Relaxed structures: Fm-3m KF(100) on I-42d ZnCN2(110)

7 cells of KF(100) on 3 of ZnCN2(110), with [001] along [001]; the film is strained by +3.3% and −0.1% in the plane and −0.3% along its normal. The learned potential PET-MAD placed the film on the substrate, for up to three pairs of terminations. DFT then relaxed up to 6 Å on each side of the interface, with the rest of the substrate held and the rest of the film rigid, and the same atoms of each slab alone.

The strained slab of Fm-3m KF(100) alone (49 F and 49 K atoms), relaxed in r2SCAN+rVV10:
98
Lattice="5.4492 0 0 -2.7246 18.44 0 0 0 28.8" pbc="T T F"
F 1.788 0.026 6.523
K 4.513 0.026 6.504
K 1.788 2.66 6.504
F 4.513 2.66 6.523
F 1.788 5.294 6.523
K 4.513 5.295 6.504
F -0.937 7.928 6.523
K 1.788 7.929 6.504
K -0.936 10.563 6.504
F 1.788 10.563 6.523
F -0.937 13.197 6.523
K 1.788 13.197 6.504
K -0.936 15.832 6.504
F 1.788 15.831 6.523
K 1.789 0.026 9.14
F 4.512 0.026 9.131
F 1.788 2.66 9.131
K 4.513 2.66 9.14
K 1.789 5.295 9.14
F 4.512 5.295 9.131
K -0.936 7.929 9.14
F 1.788 7.929 9.131
F -0.937 10.563 9.131
K 1.789 10.563 9.14
K -0.936 13.197 9.14
F 1.788 13.198 9.131
F -0.937 15.832 9.131
K 1.789 15.832 9.14
F 1.789 0.026 11.77
K 4.514 0.026 11.77
K 1.789 2.66 11.77
F 4.514 2.66 11.77
F 1.789 5.294 11.77
K 4.514 5.294 11.77
F -0.936 7.929 11.77
K 1.789 7.929 11.77
K -0.936 10.563 11.77
F 1.789 10.563 11.77
F -0.936 13.197 11.77
K 1.789 13.197 11.77
K -0.936 15.832 11.77
F 1.789 15.832 11.77
K 1.789 0.026 14.4
F 4.514 0.026 14.4
F 1.789 2.66 14.4
K 4.514 2.66 14.4
K 1.789 5.294 14.4
F 4.514 5.294 14.4
K -0.936 7.929 14.4
F 1.789 7.929 14.4
F -0.936 10.563 14.4
K 1.789 10.563 14.4
K -0.936 13.197 14.4
F 1.789 13.197 14.4
F -0.936 15.832 14.4
K 1.789 15.832 14.4
F 1.789 0.026 17.03
K 4.514 0.026 17.03
K 1.789 2.66 17.03
F 4.514 2.66 17.03
F 1.789 5.294 17.03
K 4.514 5.294 17.03
F -0.936 7.929 17.03
K 1.789 7.929 17.03
K -0.936 10.563 17.03
F 1.789 10.563 17.03
F -0.936 13.197 17.03
K 1.789 13.197 17.03
K -0.936 15.832 17.03
F 1.789 15.832 17.03
K 1.799 0.033 19.663
F 4.51 0.029 19.675
F 1.786 2.664 19.675
K 4.524 2.667 19.663
K 1.799 5.302 19.663
F 4.51 5.298 19.675
K -0.926 7.936 19.663
F 1.786 7.932 19.675
F -0.939 10.567 19.675
K 1.799 10.57 19.663
K -0.926 13.205 19.663
F 1.786 13.201 19.675
F -0.939 15.835 19.675
K 1.799 15.839 19.663
F 1.787 0.024 22.275
K 4.513 0.025 22.296
K 1.789 2.66 22.296
F 4.512 2.658 22.275
F 1.787 5.293 22.275
K 4.513 5.294 22.296
F -0.937 7.927 22.275
K 1.789 7.928 22.296
K -0.936 10.563 22.296
F 1.787 10.561 22.275
F -0.937 13.195 22.275
K 1.789 13.197 22.296
K -0.936 15.831 22.296
F 1.787 15.83 22.275
